Relaxed point defects in IrAs4La5 (I4/m)

Each is one defect in a periodic cell, named by the atoms that it adds and removes. Nearby atoms may have rearranged, and its site needn't be the most stable one. Unless it was free, the lattice is the bulk crystal's, which may come from another functional.

One La vacancy (As24Ir6La29, net moment 1 μB), relaxed in r2SCAN+rVV10:
59
Lattice="4.8344 4.8344 9.1912 0 0 18.3824 9.6688 -9.6688 0" pbc="T T T"
Ir 0.111 0.101 0.558
As 10.203 -8.812 3.064
As 8.831 -6.71 3.064
La 3.98 -2.347 3.064
Ir 0.111 0.101 5.569
La 8.806 -6.934 6.126
As 11.623 -5.755 6.145
As 7.752 -3.9 6.118
As 3.894 -1.91 6.102
La 6.832 -0.924 6.135
La 2.665 0.906 6.107
La 4.847 -4.842 6.189
As 8.745 -6.772 9.184
La 11.738 -5.766 9.245
Ir 4.837 -4.833 9.181
La 7.667 -3.91 9.182
As 10.621 -2.922 9.209
La 3.905 -2.008 9.164
As 6.759 -0.935 9.189
La 0.01 -0.011 9.202
As 2.908 0.934 9.164
La 5.762 2.088 9.237
La 8.734 -6.87 12.255
As 11.529 -5.833 12.255
As 7.741 -3.917 12.255
La 10.661 -2.977 12.255
As 3.895 -1.935 12.255
La 6.861 -0.943 12.255
Ir 9.715 -0.052 12.255
La 2.917 0.992 12.255
As 5.827 1.887 12.255
As 8.745 -6.772 15.326
La 11.738 -5.766 15.264
Ir 4.837 -4.833 15.329
La 7.667 -3.91 15.328
As 10.621 -2.922 15.3
La 3.905 -2.008 15.346
As 6.759 -0.935 15.32
La 0.01 -0.011 15.308
As 2.908 0.934 15.345
La 5.762 2.088 15.272
La 4.847 -4.842 18.321
La 8.806 -6.934 18.384
As 11.623 -5.755 18.365
As 7.752 -3.9 18.392
La 10.612 -2.822 18.358
As 3.894 -1.91 18.407
La 6.832 -0.924 18.374
La 2.665 0.906 18.402
As 5.736 1.92 18.408
La 11.731 -5.677 21.446
La 7.683 -3.908 21.446
As 10.589 -2.913 21.446
As 6.714 -0.928 21.446
La 9.681 -0.016 21.446
La 5.895 2.068 21.446
Ir 4.814 4.739 21.446
La 10.612 -2.822 24.534
As 5.736 1.92 24.483
